Relaxed structures from a DFT study of these cases:
- dichlorobis(cyclopentadienyl)hafnium adsorbed on Si(100)-(2×1), with one H on each dimer atom
- the reaction Si-H* + HfCp2Cl2 → Si-Cl* + HfH(C5H5)2Cl (HfCp2Cl2 = dichlorobis(cyclopentadienyl)hafnium) on Si(100)-(2×1), with one H on each dimer atom
- the reaction Si-H* + HfCp2Cl2 → Si-Hf(C5H5)Cl2* + CpH (HfCp2Cl2 = dichlorobis(cyclopentadienyl)hafnium) on Si(100)-(2×1), with one H on each dimer atom
- the reaction HfCp2Cl2 → Hf(C5H5)2Cl* + Cl* (opening one of the surface's Si-Si bonds; HfCp2Cl2 = dichlorobis(cyclopentadienyl)hafnium) on Si(100)-(2×1), with one H on each dimer atom

They can include metastable forms and reference structures, such as a clean host or a free molecule. Learned potentials proposed many of the starting structures, and made any amorphous part.

A slab (10 C, 2 Cl, 34 H, 1 Hf and 56 Si atoms), relaxed in r2SCAN+rVV10 with the first 32 atoms held:
103
Lattice="10.8715 0 0 0 10.8715 0 0 0 32.5" pbc="T T F"
H 0.806 0.806 6.006
H 6.239 0.804 6
H 1.912 1.912 6.006
H 7.35 1.914 6
H 3.524 3.524 6.006
H 8.957 3.522 6
H 4.63 4.63 6.006
H 10.068 4.632 6
H 0.804 6.239 6
H 6.242 6.242 6.006
H 7.348 7.348 6.006
H 1.914 7.35 6
H 3.522 8.957 6
H 8.959 8.959 6.006
H 4.632 10.068 6
H 10.066 10.066 6.006
Si 0 0 6.928
Si 5.436 0 6.928
Si 2.718 2.718 6.928
Si 8.154 2.718 6.928
Si 0 5.436 6.928
Si 5.436 5.436 6.928
Si 2.718 8.154 6.928
Si 8.154 8.154 6.928
Si 4.077 1.359 8.287
Si 9.513 1.359 8.287
Si 1.359 4.077 8.287
Si 6.795 4.077 8.287
Si 4.077 6.795 8.287
Si 9.513 6.795 8.287
Si 1.359 9.513 8.287
Si 6.795 9.513 8.287
Si 8.131 0.022 9.642
Si 5.458 2.695 9.643
Si 10.849 2.743 9.644
Si 8.179 5.413 9.645
Si 2.692 5.459 9.642
Si 0.023 8.129 9.643
Si 5.415 8.176 9.644
Si 2.741 10.85 9.644
Si 1.361 1.364 10.918
Si 4.072 4.075 10.914
Si 6.799 6.797 10.92
Si 9.512 9.51 10.916
Si 6.798 1.361 11.08
Si 9.518 4.081 11.088
Si 1.353 6.787 11.085
Si 4.077 9.511 11.082
Si -0.001 0.001 12.224
Si 2.714 2.725 12.24
Si 5.43 5.436 12.223
Si 8.162 8.151 12.241
Si 5.44 0.002 12.476
Si 8.159 2.719 12.481
Si 0.002 5.433 12.504
Si 2.714 8.147 12.474
Si 9.595 1.283 13.722
Si 4.006 1.434 13.716
Si 6.713 4.151 13.709
Si 4.143 6.712 13.716
Si 9.441 6.873 13.748
Si 6.872 9.444 13.719
Si 1.282 9.585 13.707
Si 1.439 3.999 13.752
Si 2.225 0.488 14.926
Si 0.526 2.185 14.943
Si 4.934 3.221 14.937
Si 7.617 5.955 14.917
Si 5.925 7.658 14.922
Si 10.37 8.676 14.945
Si 8.66 10.371 14.943
Si 3.236 4.927 14.959
H 2.599 0.104 16.321
H 5.326 2.834 16.326
H 7.928 5.585 16.324
H 5.56 8.022 16.327
H 10.771 8.34 16.341
H 8.284 10.752 16.339
H 0.17 2.507 16.35
H 2.896 5.311 16.359
H 8.739 3.187 16.806
Cl 10.783 5.351 17.104
H 8.645 7.643 17.54
C 8.577 3.203 17.873
H 6.711 4.396 18.065
C 7.522 3.865 18.538
C 8.778 7.414 18.586
H 10.337 2.092 18.658
C 9.417 2.623 18.847
H 0.032 7.974 18.941
Hf 9.585 5.111 19.179
H 6.796 6.599 19.171
C 9.971 7.598 19.33
C 7.811 6.847 19.439
C 7.696 3.667 19.934
C 8.863 2.899 20.12
Cl 0.623 4.592 20.537
C 9.733 7.157 20.646
H 7.042 4.031 20.71
C 8.408 6.667 20.716
H 9.288 2.607 21.067
H 10.455 7.138 21.445
H 7.928 6.264 21.594

A slab (10 C, 2 Cl, 34 H, 1 Hf and 56 Si atoms), relaxed in r2SCAN+rVV10 with the first 32 atoms held:
103
Lattice="10.8715 0 0 0 10.8715 0 0 0 32.5" pbc="T T F"
H 0.806 0.806 6.006
H 6.239 0.804 6
H 1.912 1.912 6.006
H 7.35 1.914 6
H 3.524 3.524 6.006
H 8.957 3.522 6
H 4.63 4.63 6.006
H 10.068 4.632 6
H 0.804 6.239 6
H 6.242 6.242 6.006
H 7.348 7.348 6.006
H 1.914 7.35 6
H 3.522 8.957 6
H 8.959 8.959 6.006
H 4.632 10.068 6
H 10.066 10.066 6.006
Si 0 0 6.928
Si 5.436 0 6.928
Si 2.718 2.718 6.928
Si 8.154 2.718 6.928
Si 0 5.436 6.928
Si 5.436 5.436 6.928
Si 2.718 8.154 6.928
Si 8.154 8.154 6.928
Si 4.077 1.359 8.287
Si 9.513 1.359 8.287
Si 1.359 4.077 8.287
Si 6.795 4.077 8.287
Si 4.077 6.795 8.287
Si 9.513 6.795 8.287
Si 1.359 9.513 8.287
Si 6.795 9.513 8.287
Si 8.131 0.022 9.644
Si 5.457 2.696 9.644
Si 10.849 2.744 9.643
Si 8.18 5.413 9.643
Si 2.692 5.459 9.644
Si 0.023 8.129 9.644
Si 5.414 8.177 9.642
Si 2.741 10.85 9.643
Si 1.361 1.364 10.916
Si 4.072 4.076 10.919
Si 6.8 6.796 10.915
Si 9.512 9.509 10.919
Si 6.797 1.361 11.082
Si 9.518 4.082 11.087
Si 1.353 6.789 11.088
Si 4.076 9.512 11.08
Si 0.002 0.001 12.225
Si 2.711 2.722 12.243
Si 5.437 5.438 12.222
Si 8.158 8.148 12.241
Si 5.436 0 12.478
Si 8.158 2.723 12.481
Si 10.87 5.434 12.506
Si 2.715 8.152 12.476
Si 9.593 1.285 13.717
Si 4.002 1.431 13.721
Si 6.72 4.158 13.714
Si 4.153 6.721 13.709
Si 6.867 9.439 13.72
Si 1.283 9.588 13.713
Si 1.434 4 13.753
Si 9.433 6.869 13.751
Si 2.219 0.492 14.939
Si 0.514 2.189 14.949
Si 4.937 3.222 14.929
Si 3.247 4.93 14.933
Si 7.621 5.951 14.948
Si 5.927 7.657 14.938
Si 10.363 8.677 14.935
Si 8.658 10.373 14.931
H 2.594 0.11 16.335
H 5.314 2.852 16.329
H 2.934 5.328 16.331
H 5.545 8.033 16.333
H 10.756 8.346 16.33
H 8.287 10.75 16.33
H 0.129 2.511 16.355
H 7.939 5.564 16.352
Cl 10.816 5.438 16.987
H 2.256 3.562 17.755
H 8.856 7.128 18.308
Cl 2.605 7.589 18.254
H 10.694 9.064 18.481
C 2.089 3.908 18.763
Hf 0.891 6.128 19.075
C 9.523 7.295 19.138
H 0.08 3.068 19.228
H 3.889 5.133 19.172
C 10.489 8.314 19.229
C 0.932 3.653 19.542
C 2.947 4.732 19.51
C 9.635 6.478 20.29
H 9.036 5.607 20.51
C 0.315 8.153 20.453
C 1.086 4.312 20.777
C 2.321 5.011 20.751
H 1.132 8.769 20.797
C 10.651 7.032 21.115
H 2.726 5.623 21.543
H 0.378 4.3 21.59
H 0.096 6.657 22.075

A slab (10 C, 2 Cl, 34 H, 1 Hf and 56 Si atoms), relaxed in r2SCAN+rVV10 with the first 32 atoms held:
103
Lattice="10.8715 0 0 0 10.8715 0 0 0 32.5" pbc="T T F"
H 0.806 0.806 6.006
H 6.239 0.804 6
H 1.912 1.912 6.006
H 7.35 1.914 6
H 3.524 3.524 6.006
H 8.957 3.522 6
H 4.63 4.63 6.006
H 10.068 4.632 6
H 0.804 6.239 6
H 6.242 6.242 6.006
H 7.348 7.348 6.006
H 1.914 7.35 6
H 3.522 8.957 6
H 8.959 8.959 6.006
H 4.632 10.068 6
H 10.066 10.066 6.006
Si 0 0 6.928
Si 5.436 0 6.928
Si 2.718 2.718 6.928
Si 8.154 2.718 6.928
Si 0 5.436 6.928
Si 5.436 5.436 6.928
Si 2.718 8.154 6.928
Si 8.154 8.154 6.928
Si 4.077 1.359 8.287
Si 9.513 1.359 8.287
Si 1.359 4.077 8.287
Si 6.795 4.077 8.287
Si 4.077 6.795 8.287
Si 9.513 6.795 8.287
Si 1.359 9.513 8.287
Si 6.795 9.513 8.287
Si 8.13 0.026 9.644
Si 5.461 2.695 9.646
Si 10.846 2.741 9.642
Si 8.177 5.411 9.643
Si 2.697 5.458 9.644
Si 0.023 8.132 9.644
Si 5.414 8.176 9.642
Si 2.741 10.849 9.643
Si 1.354 1.358 10.913
Si 4.081 4.079 10.921
Si 6.794 6.793 10.916
Si 9.514 9.518 10.918
Si 6.799 1.363 11.088
Si 9.507 4.07 11.085
Si 1.36 6.793 11.082
Si 4.08 9.514 11.08
Si 10.867 0.007 12.239
Si 2.711 2.718 12.223
Si 5.444 5.433 12.241
Si 8.152 8.156 12.225
Si 5.441 0 12.481
Si 8.155 2.716 12.503
Si 10.868 5.43 12.475
Si 2.722 8.156 12.477
Si 9.592 1.282 13.75
Si 3.994 1.432 13.708
Si 1.425 3.995 13.717
Si 6.724 4.155 13.748
Si 4.156 6.726 13.721
Si 9.436 6.868 13.707
Si 6.876 9.436 13.724
Si 1.288 9.587 13.715
Si 2.214 0.503 14.936
Si 4.9 3.236 14.915
Si 3.208 4.94 14.924
Si 7.654 5.958 14.947
Si 5.943 7.653 14.945
Si 10.378 8.643 14.927
Si 8.679 10.341 14.943
Si 0.516 2.21 14.959
H 2.605 0.112 16.325
H 5.212 2.86 16.32
H 2.844 5.303 16.328
H 8.058 5.62 16.341
H 5.567 8.033 16.342
H 10.753 8.26 16.321
H 8.324 10.67 16.35
H 0.173 2.591 16.359
H 6.028 0.482 16.794
Cl 8.06 2.646 17.171
H 5.94 4.934 17.467
C 5.842 0.485 17.857
H 3.938 1.62 18.015
C 4.755 1.111 18.503
C 5.985 4.708 18.522
H 7.618 10.293 18.674
C 6.678 10.794 18.845
H 3.97 3.871 18.936
H 8.068 5.29 19.054
Hf 6.766 2.413 19.19
C 4.956 4.129 19.29
C 7.108 4.906 19.363
C 4.905 0.91 19.901
C 6.088 0.173 20.108
Cl 8.62 1.966 20.647
C 5.443 3.962 20.614
H 4.223 1.248 20.665
C 6.763 4.466 20.656
H 6.501 10.76 21.062
H 4.892 3.56 21.45
H 7.414 4.457 21.515

A slab (10 C, 2 Cl, 34 H, 1 Hf and 56 Si atoms), relaxed in r2SCAN+rVV10 with the first 32 atoms held:
103
Lattice="10.8715 0 0 0 10.8715 0 0 0 32.5" pbc="T T F"
H 0.806 0.806 6.006
H 6.239 0.804 6
H 1.912 1.912 6.006
H 7.35 1.914 6
H 3.524 3.524 6.006
H 8.957 3.522 6
H 4.63 4.63 6.006
H 10.068 4.632 6
H 0.804 6.239 6
H 6.242 6.242 6.006
H 7.348 7.348 6.006
H 1.914 7.35 6
H 3.522 8.957 6
H 8.959 8.959 6.006
H 4.632 10.068 6
H 10.066 10.066 6.006
Si 0 0 6.928
Si 5.436 0 6.928
Si 2.718 2.718 6.928
Si 8.154 2.718 6.928
Si 0 5.436 6.928
Si 5.436 5.436 6.928
Si 2.718 8.154 6.928
Si 8.154 8.154 6.928
Si 4.077 1.359 8.287
Si 9.513 1.359 8.287
Si 1.359 4.077 8.287
Si 6.795 4.077 8.287
Si 4.077 6.795 8.287
Si 9.513 6.795 8.287
Si 1.359 9.513 8.287
Si 6.795 9.513 8.287
Si 8.132 0.023 9.643
Si 5.459 2.697 9.643
Si 10.85 2.739 9.644
Si 8.175 5.413 9.644
Si 2.695 5.462 9.644
Si 0.027 8.131 9.644
Si 5.41 8.176 9.644
Si 2.741 10.845 9.644
Si 1.358 1.354 10.918
Si 4.079 4.082 10.917
Si 6.79 6.793 10.919
Si 9.518 9.514 10.916
Si 6.794 1.359 11.08
Si 9.515 4.079 11.082
Si 1.365 6.8 11.088
Si 4.07 9.505 11.088
Si 2.72 2.717 12.223
Si 5.429 5.441 12.244
Si 8.155 8.155 12.222
Si 0.005 10.865 12.243
Si 8.154 2.719 12.478
Si 0.004 5.44 12.481
Si 2.717 8.152 12.509
Si 5.432 10.868 12.474
Si 9.585 1.286 13.72
Si 4.001 1.433 13.711
Si 1.439 4 13.713
Si 6.721 4.15 13.722
Si 9.438 6.876 13.715
Si 6.87 9.438 13.707
Si 4.151 6.715 13.758
Si 1.281 9.589 13.756
Si 2.213 0.525 14.942
Si 0.505 2.218 14.931
Si 4.939 3.206 14.937
Si 3.232 4.898 14.947
Si 7.655 5.941 14.933
Si 5.963 7.65 14.937
Si 10.337 8.671 14.946
Si 8.642 10.375 14.935
H 2.613 0.208 16.34
H 0.13 2.6 16.328
H 5.313 2.825 16.333
H 8.034 5.571 16.332
H 5.645 8.056 16.333
H 8.258 10.747 16.33
H 2.842 5.207 16.353
H 10.651 8.286 16.352
Cl 2.68 8.09 16.908
H 4.706 6.149 17.788
H 1.131 10.729 18.122
Cl 4.834 10.537 18.493
H 6.444 7.987 18.656
C 4.719 6.597 18.769
H 0.273 8.277 18.769
C 1.342 10.209 19.045
Hf 3.39 8.725 19.104
C 5.634 7.56 19.225
C 0.89 8.911 19.386
H 2.93 5.687 19.74
C 3.769 6.366 19.795
H 2.668 0.753 20.123
C 2.15 10.68 20.099
C 5.266 7.925 20.547
C 1.435 8.573 20.64
C 4.133 7.165 20.907
C 2.233 9.666 21.08
H 1.275 7.648 21.169
H 5.765 8.659 21.162
H 3.62 7.203 21.856
H 2.781 9.723 22.008

A slab (10 C, 2 Cl, 34 H, 1 Hf and 56 Si atoms), relaxed in r2SCAN+rVV10 with the first 32 atoms held:
103
Lattice="10.8715 0 0 0 10.8715 0 0 0 32.5" pbc="T T F"
H 0.806 0.806 6.006
H 6.239 0.804 6
H 1.912 1.912 6.006
H 7.35 1.914 6
H 3.524 3.524 6.006
H 8.957 3.522 6
H 4.63 4.63 6.006
H 10.068 4.632 6
H 0.804 6.239 6
H 6.242 6.242 6.006
H 7.348 7.348 6.006
H 1.914 7.35 6
H 3.522 8.957 6
H 8.959 8.959 6.006
H 4.632 10.068 6
H 10.066 10.066 6.006
Si 0 0 6.928
Si 5.436 0 6.928
Si 2.718 2.718 6.928
Si 8.154 2.718 6.928
Si 0 5.436 6.928
Si 5.436 5.436 6.928
Si 2.718 8.154 6.928
Si 8.154 8.154 6.928
Si 4.077 1.359 8.287
Si 9.513 1.359 8.287
Si 1.359 4.077 8.287
Si 6.795 4.077 8.287
Si 4.077 6.795 8.287
Si 9.513 6.795 8.287
Si 1.359 9.513 8.287
Si 6.795 9.513 8.287
Si 8.132 0.021 9.644
Si 5.458 2.695 9.645
Si 10.849 2.744 9.642
Si 8.179 5.414 9.644
Si 2.693 5.459 9.644
Si 0.023 8.129 9.646
Si 5.414 8.176 9.642
Si 2.741 10.849 9.643
Si 1.361 1.364 10.913
Si 4.072 4.077 10.918
Si 6.797 6.796 10.917
Si 9.511 9.508 10.922
Si 6.796 1.358 11.082
Si 9.519 4.083 11.084
Si 1.355 6.791 11.089
Si 4.075 9.509 11.08
Si 0 0.006 12.224
Si 2.712 2.722 12.238
Si 5.434 5.438 12.227
Si 8.156 8.146 12.244
Si 8.16 2.722 12.475
Si 0.002 5.435 12.503
Si 2.718 8.149 12.483
Si 5.434 10.867 12.477
Si 9.595 1.293 13.717
Si 4.003 1.43 13.714
Si 1.436 3.997 13.748
Si 6.722 4.154 13.708
Si 4.152 6.713 13.727
Si 6.862 9.434 13.724
Si 1.285 9.596 13.711
Si 9.435 6.866 13.752
Si 2.216 0.505 14.936
Si 4.947 3.21 14.927
Si 3.249 4.907 14.942
Si 7.631 5.935 14.95
Si 5.935 7.646 14.95
Si 10.353 8.692 14.92
Si 8.649 10.383 14.925
Si 0.508 2.203 14.959
H 2.606 0.118 16.325
H 5.331 2.837 16.322
H 2.92 5.257 16.349
H 7.968 5.529 16.344
H 5.552 8.022 16.345
H 10.728 8.383 16.325
H 8.287 10.752 16.328
H 0.126 2.546 16.358
H 2.268 7.556 16.756
Cl 0.086 5.539 17.165
H 8.65 7.552 17.49
C 2.281 7.737 17.82
H 1.181 9.658 18.001
C 8.91 7.574 18.537
C 1.681 8.831 18.478
H 3.327 5.94 18.616
C 2.842 6.887 18.798
H 9.753 9.613 18.796
H 8.36 5.524 19.217
Hf 0.357 6.836 19.176
C 9.513 8.65 19.219
C 8.749 6.504 19.451
C 1.897 8.671 19.873
C 2.617 7.474 20.065
Cl 0.788 4.975 20.629
C 9.722 8.247 20.567
H 1.585 9.357 20.644
C 9.23 6.93 20.707
H 2.907 7.053 21.014
H 10.145 8.853 21.353
H 9.27 6.333 21.604

A slab (10 C, 2 Cl, 34 H, 1 Hf and 56 Si atoms), relaxed in r2SCAN+rVV10 with the first 32 atoms held:
103
Lattice="10.8715 0 0 0 10.8715 0 0 0 32.5" pbc="T T F"
H 0.806 0.806 6.006
H 6.239 0.804 6
H 1.912 1.912 6.006
H 7.35 1.914 6
H 3.524 3.524 6.006
H 8.957 3.522 6
H 4.63 4.63 6.006
H 10.068 4.632 6
H 0.804 6.239 6
H 6.242 6.242 6.006
H 7.348 7.348 6.006
H 1.914 7.35 6
H 3.522 8.957 6
H 8.959 8.959 6.006
H 4.632 10.068 6
H 10.066 10.066 6.006
Si 0 0 6.928
Si 5.436 0 6.928
Si 2.718 2.718 6.928
Si 8.154 2.718 6.928
Si 0 5.436 6.928
Si 5.436 5.436 6.928
Si 2.718 8.154 6.928
Si 8.154 8.154 6.928
Si 4.077 1.359 8.287
Si 9.513 1.359 8.287
Si 1.359 4.077 8.287
Si 6.795 4.077 8.287
Si 4.077 6.795 8.287
Si 9.513 6.795 8.287
Si 1.359 9.513 8.287
Si 6.795 9.513 8.287
Si 8.132 0.023 9.643
Si 5.459 2.696 9.642
Si 10.85 2.739 9.645
Si 8.176 5.413 9.644
Si 2.695 5.462 9.643
Si 0.026 8.131 9.643
Si 5.411 8.176 9.644
Si 2.741 10.846 9.645
Si 1.359 1.355 10.92
Si 4.079 4.081 10.914
Si 6.792 6.794 10.919
Si 9.517 9.514 10.916
Si 6.795 1.359 11.08
Si 9.515 4.078 11.083
Si 1.364 6.8 11.086
Si 4.072 9.507 11.088
Si 2.722 2.719 12.224
Si 5.43 5.439 12.24
Si 8.156 8.156 12.225
Si 0.004 10.865 12.242
Si 8.154 2.718 12.479
Si 0.005 5.44 12.481
Si 2.717 8.152 12.504
Si 5.435 10.869 12.476
Si 9.585 1.284 13.721
Si 4.005 1.436 13.712
Si 1.441 4.002 13.715
Si 6.72 4.15 13.72
Si 4.151 6.714 13.748
Si 9.439 6.875 13.717
Si 6.872 9.438 13.713
Si 1.282 9.587 13.75
Si 2.213 0.527 14.93
Si 0.505 2.218 14.929
Si 4.939 3.211 14.939
Si 3.233 4.905 14.948
Si 7.653 5.941 14.931
Si 5.958 7.646 14.931
Si 8.648 10.372 14.94
Si 10.345 8.666 14.95
H 2.609 0.207 16.326
H 0.136 2.593 16.33
H 5.315 2.832 16.334
H 8.03 5.57 16.33
H 5.62 8.039 16.325
H 8.266 10.747 16.336
H 2.847 5.23 16.352
H 10.675 8.282 16.354
Cl 2.728 8.095 17.086
H 0.864 10.37 17.761
Cl 4.994 10.761 18.113
H 6.286 7.807 18.413
H 4.223 6.117 18.61
H 2.523 1.29 18.849
C 1.27 10.336 18.759
Hf 3.496 9.163 19.087
C 5.59 7.749 19.235
C 2.14 0.406 19.333
C 4.503 6.86 19.34
H 0.459 8.413 19.538
C 1.063 9.293 19.698
C 5.581 8.591 20.374
C 3.797 7.166 20.526
H 6.275 9.395 20.568
C 2.49 10.82 20.63
H 2.911 6.664 20.885
C 1.793 9.608 20.862
C 4.483 8.229 21.176
H 3.151 0.449 21.322
H 1.827 9.019 21.765
H 4.212 8.682 22.117

A slab (1 Cl, 23 H and 56 Si atoms), relaxed in r2SCAN+rVV10 with the first 32 atoms held:
80
Lattice="10.8715 0 0 0 10.8715 0 0 0 32.5" pbc="T T F"
H 0.806 0.806 6.005
H 6.239 0.804 6
H 1.912 1.912 6.005
H 7.35 1.914 6
H 3.524 3.524 6.005
H 8.957 3.522 6
H 4.63 4.63 6.005
H 10.068 4.632 6
H 0.804 6.239 6
H 6.242 6.242 6.005
H 7.348 7.348 6.005
H 1.914 7.35 6
H 3.522 8.957 6
H 8.959 8.959 6.005
H 4.632 10.068 6
H 10.066 10.066 6.005
Si 0 0 6.928
Si 5.436 0 6.928
Si 2.718 2.718 6.928
Si 8.154 2.718 6.928
Si 0 5.436 6.928
Si 5.436 5.436 6.928
Si 2.718 8.154 6.928
Si 8.154 8.154 6.928
Si 4.077 1.359 8.287
Si 9.513 1.359 8.287
Si 1.359 4.077 8.287
Si 6.795 4.077 8.287
Si 4.077 6.795 8.287
Si 9.513 6.795 8.287
Si 1.359 9.513 8.287
Si 6.795 9.513 8.287
Si 8.13 0.024 9.643
Si 5.458 2.695 9.643
Si 10.848 2.741 9.644
Si 8.177 5.414 9.643
Si 2.695 5.459 9.644
Si 0.025 8.129 9.643
Si 5.413 8.177 9.644
Si 2.74 10.849 9.643
Si 1.359 1.359 10.918
Si 4.077 4.077 10.919
Si 6.794 6.795 10.918
Si 9.513 9.512 10.914
Si 6.794 1.36 11.083
Si 9.513 4.079 11.082
Si 1.36 6.794 11.086
Si 4.075 9.512 11.083
Si 2.718 2.717 12.235
Si 5.437 5.435 12.234
Si 8.159 8.152 12.232
Si 0.002 10.866 12.232
Si 5.43 0.003 12.482
Si 8.15 2.723 12.482
Si 0.002 5.432 12.487
Si 2.721 8.152 12.486
Si 9.593 1.293 13.715
Si 3.999 1.436 13.73
Si 1.436 3.997 13.728
Si 6.717 4.155 13.729
Si 4.156 6.717 13.728
Si 9.438 6.867 13.727
Si 6.861 9.432 13.715
Si 1.286 9.587 13.727
Si 2.21 0.505 14.949
Si 3.227 4.927 14.947
Si 7.648 5.943 14.949
Si 5.945 7.646 14.95
Si 10.369 8.656 14.942
Si 8.664 10.361 14.907
Si 0.507 2.208 14.95
Si 4.93 3.223 14.95
H 2.587 0.125 16.342
H 0.121 2.586 16.34
H 5.308 2.847 16.344
H 2.848 5.307 16.34
H 8.026 5.566 16.342
H 5.566 8.032 16.34
H 10.72 8.307 16.35
Cl 8.118 0.035 16.844

A molecule (10 C, 1 Cl, 11 H and 1 Hf atoms), relaxed in r2SCAN+rVV10:
23
pbc="F F F"
H -0.675 -0.347 -1.995
Hf 0.161 -0.471 -0.391
C 2.419 0.599 -0.251
C 1.951 0.85 -1.555
C 0.817 1.696 -1.462
C 0.581 1.956 -0.096
C 1.562 1.26 0.661
H 3.248 -0.039 0.01
H 2.356 0.434 -2.464
H 0.237 2.067 -2.291
H -0.208 2.572 0.307
H 1.667 1.274 1.734
C -0.854 -1.614 1.567
C -1.111 -0.234 1.728
C -1.986 0.17 0.691
C -2.275 -0.964 -0.106
C -1.572 -2.063 0.434
H -0.202 -2.217 2.181
H -0.716 0.398 2.508
H -2.369 1.166 0.533
H -2.914 -0.981 -0.973
H -1.547 -3.062 0.028
Cl 1.43 -2.447 -0.797

A slab (5 C, 2 Cl, 28 H, 1 Hf and 56 Si atoms), relaxed in r2SCAN+rVV10 with the first 32 atoms held:
92
Lattice="10.8715 0 0 0 10.8715 0 0 0 32.5" pbc="T T F"
H 0.806 0.806 6.006
H 6.239 0.804 6
H 1.912 1.912 6.006
H 7.35 1.914 6
H 3.524 3.524 6.006
H 8.957 3.522 6
H 4.63 4.63 6.006
H 10.068 4.632 6
H 0.804 6.239 6
H 6.242 6.242 6.006
H 7.348 7.348 6.006
H 1.914 7.35 6
H 3.522 8.957 6
H 8.959 8.959 6.006
H 4.632 10.068 6
H 10.066 10.066 6.006
Si 0 0 6.928
Si 5.436 0 6.928
Si 2.718 2.718 6.928
Si 8.154 2.718 6.928
Si 0 5.436 6.928
Si 5.436 5.436 6.928
Si 2.718 8.154 6.928
Si 8.154 8.154 6.928
Si 4.077 1.359 8.287
Si 9.513 1.359 8.287
Si 1.359 4.077 8.287
Si 6.795 4.077 8.287
Si 4.077 6.795 8.287
Si 9.513 6.795 8.287
Si 1.359 9.513 8.287
Si 6.795 9.513 8.287
Si 8.13 0.023 9.643
Si 5.459 2.692 9.644
Si 10.851 2.739 9.644
Si 8.176 5.414 9.642
Si 2.695 5.46 9.643
Si 0.026 8.131 9.645
Si 5.41 8.18 9.644
Si 2.742 10.847 9.645
Si 1.361 1.357 10.92
Si 4.075 4.075 10.915
Si 6.792 6.797 10.914
Si 9.515 9.515 10.916
Si 6.789 1.351 11.087
Si 9.513 4.078 11.078
Si 1.368 6.802 11.088
Si 4.075 9.513 11.09
Si 2.722 2.715 12.234
Si 5.431 5.441 12.227
Si 8.147 8.161 12.226
Si 0.004 10.867 12.236
Si 8.151 2.716 12.472
Si 0.003 5.44 12.472
Si 2.726 8.158 12.505
Si 5.432 10.864 12.501
Si 9.582 1.285 13.712
Si 3.996 1.434 13.739
Si 1.435 4.008 13.713
Si 6.715 4.151 13.705
Si 4.178 6.726 13.738
Si 9.439 6.878 13.703
Si 6.861 9.414 13.737
Si 1.284 9.594 13.745
Si 0.488 2.231 14.927
Si 4.931 3.233 14.936
Si 3.228 4.93 14.932
Si 7.652 5.941 14.906
Si 10.351 8.663 14.937
Si 8.655 10.367 14.931
Si 2.186 0.535 14.952
Si 5.948 7.643 15.034
H 0.107 2.612 16.322
H 5.316 2.891 16.338
H 2.854 5.27 16.337
H 8.082 5.513 16.275
H 10.681 8.274 16.341
H 8.311 10.743 16.335
H 2.527 0.207 16.362
Cl 2.71 8.2 17.225
Cl 5.407 10.803 17.335
Hf 5.014 8.506 17.418
H 6.078 5.521 17.675
H 7.967 7.418 17.818
C 6.041 6.402 18.299
C 7.044 7.405 18.377
C 4.993 6.762 19.169
H 4.072 6.218 19.312
C 6.613 8.383 19.296
H 7.14 9.289 19.553
C 5.328 8.004 19.769
H 4.721 8.556 20.47

A slab (10 C, 2 Cl, 34 H, 1 Hf and 56 Si atoms), relaxed in r2SCAN+rVV10 with the first 32 atoms held:
103
Lattice="10.8715 0 0 0 10.8715 0 0 0 32.5" pbc="T T F"
H 0.806 0.806 6.005
H 6.239 0.804 6
H 1.912 1.912 6.005
H 7.35 1.914 6
H 3.524 3.524 6.005
H 8.957 3.522 6
H 4.63 4.63 6.005
H 10.068 4.632 6
H 0.804 6.239 6
H 6.242 6.242 6.005
H 7.348 7.348 6.005
H 1.914 7.35 6
H 3.522 8.957 6
H 8.959 8.959 6.005
H 4.632 10.068 6
H 10.066 10.066 6.005
Si 0 0 6.928
Si 5.436 0 6.928
Si 2.718 2.718 6.928
Si 8.154 2.718 6.928
Si 0 5.436 6.928
Si 5.436 5.436 6.928
Si 2.718 8.154 6.928
Si 8.154 8.154 6.928
Si 4.077 1.359 8.287
Si 9.513 1.359 8.287
Si 1.359 4.077 8.287
Si 6.795 4.077 8.287
Si 4.077 6.795 8.287
Si 9.513 6.795 8.287
Si 1.359 9.513 8.287
Si 6.795 9.513 8.287
Si 2.733 0 9.649
Si 8.135 0.02 9.637
Si 5.457 2.697 9.646
Si 10.86 2.741 9.639
Si 2.694 5.46 9.647
Si 0.033 8.12 9.643
Si 5.419 8.16 9.637
Si 8.153 5.423 9.651
Si 4.076 4.081 10.926
Si 9.519 9.505 10.902
Si 1.38 1.405 10.957
Si 9.518 4.084 11.046
Si 6.755 6.774 10.967
Si 4.074 9.499 11.036
Si 6.802 1.357 11.07
Si 1.364 6.786 11.098
Si 0.011 0.002 12.207
Si 8.158 8.145 12.222
Si 2.742 2.783 12.313
Si 5.367 5.418 12.32
Si 8.188 2.718 12.442
Si 5.446 10.824 12.422
Si 10.867 5.401 12.476
Si 2.75 8.157 12.465
Si 9.597 1.276 13.693
Si 4.021 1.351 13.669
Si 6.778 4.142 13.702
Si 9.449 6.861 13.705
Si 6.879 9.433 13.702
Si 1.301 9.585 13.678
Si 1.435 4.063 13.82
Si 4.08 6.726 13.82
Si 2.226 0.48 14.922
Si 0.52 2.174 14.915
Si 5.288 2.833 14.934
Si 7.659 5.955 14.937
Si 5.945 7.661 14.931
Si 10.371 8.682 14.873
Si 8.672 10.362 14.907
H 1.389 6.711 15.044
Si 2.476 5.674 15.248
H 4.299 3.725 15.602
H 2.608 0.117 16.318
H 0.097 2.421 16.324
H 8.035 5.576 16.334
H 5.639 8.077 16.333
H 10.755 8.408 16.282
H 8.357 10.683 16.328
Cl 6.282 1.848 16.484
H 10.851 4.713 16.482
H 5.338 5.361 16.718
C 0.243 4.977 17.494
H 10.479 7.1 17.625
C 4.913 5.309 17.706
H 4.176 3.201 17.824
Cl 2.514 8.262 17.892
Hf 2.506 5.885 18.051
C 0.011 6.226 18.108
H 1.115 3.088 18.302
C 4.299 4.167 18.29
C 0.824 4.115 18.461
H 5.244 7.354 18.496
C 4.887 6.35 18.652
C 0.446 6.146 19.448
C 3.916 4.506 19.6
C 0.932 4.839 19.672
C 4.238 5.869 19.817
H 0.421 6.949 20.17
H 3.446 3.842 20.306
H 1.306 4.461 20.609
H 4.054 6.433 20.719
